Relaxed structures: P-6m2 WN(10-10) on R-3m CdCN2(11-20)

7 cells of WN(10-10) on 2 of CdCN2(11-20), with [2-423] along [2-201]; the film is strained by +4.2% and −0.7% in the plane and −1.1% along its normal. The learned potential PET-MAD placed the film on the substrate, for up to three pairs of terminations. DFT then relaxed up to 6 Å on each side of the interface, with the rest of the substrate held and the rest of the film rigid, and the same atoms of each slab alone.

The interface (22 C, 22 Cd, 79 N and 35 W atoms), relaxed in r2SCAN+rVV10:
158
Lattice="2.9054 5.6427 0 -7.6398 5.6427 0 0 0 43.2" pbc="T T F"
N 0.442 2.125 6.52
C -3.815 2.818 6.509
N -2.801 3.514 6.519
N -1.925 7.767 6.52
C -6.182 8.461 6.509
N -5.169 9.156 6.519
Cd -7.633 5.641 6.72
Cd -2.36 5.641 6.72
Cd -1.18 2.823 8.139
Cd -3.547 8.466 8.139
N -6.079 5.076 8.34
N -0.807 5.076 8.34
C -4.996 5.644 8.323
C 0.277 5.643 8.323
N -3.914 6.213 8.334
N 1.359 6.213 8.334
N 0.326 2.33 10.011
C -3.82 2.821 10.016
C 1.452 2.821 10.016
N -2.695 3.315 10.011
N -2.041 7.972 10.011
N -5.062 8.958 10.011
Cd -7.638 5.643 10.067
Cd -2.365 5.643 10.067
Cd -1.184 2.821 11.782
N -6.138 5.167 11.782
N -0.865 5.167 11.782
C -5.004 5.643 11.782
C 0.269 5.643 11.782
N -3.869 6.119 11.782
N 1.403 6.119 11.782
Cd -3.551 8.464 11.782
Cd 0 0 13.548
N 0.319 2.346 13.548
C -3.82 2.821 13.548
C 1.453 2.821 13.548
N -2.686 3.297 13.548
Cd -2.367 5.643 13.548
N -2.049 7.988 13.548
N -5.053 8.94 13.548
Cd -1.184 2.821 15.315
N -6.138 5.167 15.315
N -0.865 5.167 15.315
C -5.004 5.643 15.315
C 0.269 5.643 15.315
N -3.869 6.119 15.315
N 1.403 6.119 15.315
Cd -3.551 8.464 15.315
Cd 0 0 17.081
N 0.319 2.346 17.081
C -3.82 2.821 17.081
C 1.453 2.821 17.081
N -2.686 3.297 17.081
Cd -2.367 5.643 17.081
N -2.049 7.988 17.081
N -5.053 8.94 17.081
Cd -1.184 2.821 18.848
N -6.138 5.167 18.848
N -0.865 5.167 18.848
C -5.004 5.643 18.848
C 0.269 5.643 18.848
N -3.869 6.119 18.848
N 1.403 6.119 18.848
Cd -3.551 8.464 18.848
N -1.978 7.946 20.472
N -5.123 8.982 20.473
C -3.766 2.8 20.591
C 1.399 2.842 20.592
Cd -2.314 5.608 20.599
Cd 2.852 5.676 20.599
N 0.275 2.362 20.715
N -2.642 3.28 20.715
C -5.004 5.642 22.244
Cd -3.551 8.463 22.162
N -6.157 5.234 22.256
N -3.85 6.051 22.255
N -0.799 5.035 22.53
N 1.337 6.249 22.53
Cd -1.184 2.821 22.63
C 0.269 5.643 22.552
N -1.951 7.761 23.521
N -5.15 9.165 23.522
C -1.046 8.398 23.983
C -6.056 8.529 23.983
Cd -2.485 5.63 24.052
Cd -7.523 5.654 24.052
N 0.633 2.28 24.509
N -3.001 3.362 24.509
N 1.159 4.471 26.25
N -2.967 5.372 26.238
N -7.042 5.913 26.238
N -0.624 6.815 26.249
N -1.184 2.822 26.323
N -4.701 7.62 26.257
N -2.402 9.307 26.257
W 0.852 2.406 26.746
W -3.22 3.236 26.747
W -0.861 4.807 26.99
W -5.005 5.642 26.99
W 1.399 6.479 26.991
W -2.638 7.309 26.978
W -4.466 9.617 26.979
N -3.971 4.346 28.527
N -6.039 6.94 28.528
N -2.414 2.064 28.57
N 0.043 3.583 28.571
N 2.363 5.174 28.614
N -1.829 6.114 28.614
N -3.551 8.463 28.624
W -0.367 1.601 29.321
W -2.005 4.044 29.322
W -6.183 4.888 29.32
W 0.267 5.644 29.29
W -3.829 6.399 29.32
W -1.525 8.085 29.377
W -5.58 8.844 29.376
N -1.186 2.82 30.976
N 1.151 4.432 30.976
N -2.953 5.238 30.976
N -7.058 6.044 30.976
N -0.617 6.85 30.976
N -4.721 7.657 30.976
N -2.384 9.269 30.976
W 0.869 2.418 31.789
W -3.235 3.224 31.789
W -0.898 4.837 31.789
W -5.003 5.643 31.789
W 1.438 6.449 31.789
W -2.666 7.255 31.789
W -4.434 9.673 31.789
N -2.352 2.014 33.4
N -0.016 3.627 33.4
N -4.12 4.433 33.4
N 2.321 5.239 33.4
N -1.784 6.045 33.4
N -5.888 6.851 33.4
N -3.551 8.463 33.4
W -0.293 1.608 34.242
W -2.061 4.026 34.242
W -6.165 4.832 34.242
W 0.276 5.639 34.242
W -3.829 6.445 34.242
W -1.492 8.057 34.242
W -5.596 8.863 34.242
N -1.18 2.819 35.885
N 1.157 4.431 35.885
N -2.948 5.237 35.885
N -7.052 6.043 35.885
N -0.611 6.849 35.885
N -4.715 7.656 35.885
N -2.379 9.268 35.885
W 0.872 2.418 36.561
W -3.232 3.224 36.561
W -0.896 4.836 36.561
W -5 5.642 36.561
W 1.441 6.448 36.561
W -2.663 7.254 36.561
W -4.431 9.672 36.561

The strained slab of P-6m2 WN(10-10) alone (35 N and 35 W atoms), relaxed in r2SCAN+rVV10:
70
Lattice="2.9054 5.6427 0 -7.6398 5.6427 0 0 0 24" pbc="T T F"
N -1.192 2.825 6.823
N 1.145 4.438 6.823
N -2.959 5.244 6.823
N -7.064 6.05 6.823
N -0.622 6.856 6.823
N -4.727 7.662 6.824
N -2.391 9.274 6.824
W 0.86 2.423 7.523
W -3.244 3.228 7.524
W -0.907 4.841 7.523
W -5.012 5.647 7.524
W 1.429 6.453 7.523
W -2.676 7.259 7.524
W -4.442 9.678 7.524
N -2.36 2.019 9.171
N -0.025 3.633 9.171
N -4.127 4.437 9.171
N 2.313 5.244 9.171
N -1.792 6.05 9.171
N -5.897 6.858 9.171
N -3.56 8.469 9.171
W -0.308 1.617 9.916
W -2.076 4.034 9.916
W -6.181 4.842 9.915
W 0.26 5.647 9.916
W -3.844 6.452 9.915
W -1.508 8.065 9.916
W -5.611 8.871 9.916
N -1.195 2.827 11.565
N 1.141 4.439 11.565
N -2.963 5.245 11.565
N -7.067 6.051 11.565
N -0.626 6.857 11.565
N -4.731 7.663 11.565
N -2.394 9.276 11.565
W 0.86 2.425 12.378
W -3.245 3.231 12.378
W -0.908 4.844 12.378
W -5.012 5.65 12.378
W 1.428 6.456 12.378
W -2.676 7.262 12.378
W -4.444 9.68 12.378
N -2.362 2.021 13.989
N -0.025 3.634 13.989
N -4.13 4.44 13.989
N 2.311 5.246 13.989
N -1.793 6.052 13.989
N -5.897 6.858 13.989
N -3.561 8.47 13.989
W -0.303 1.615 14.831
W -2.07 4.033 14.831
W -6.175 4.839 14.831
W 0.266 5.646 14.831
W -3.838 6.452 14.831
W -1.502 8.064 14.831
W -5.606 8.87 14.831
N -1.19 2.826 16.473
N 1.147 4.438 16.473
N -2.957 5.244 16.473
N -7.061 6.05 16.473
N -0.621 6.856 16.473
N -4.725 7.662 16.473
N -2.388 9.275 16.473
W 0.862 2.425 17.15
W -3.242 3.231 17.15
W -0.905 4.843 17.15
W -5.01 5.649 17.15
W 1.431 6.455 17.15
W -2.673 7.261 17.15
W -4.441 9.679 17.15
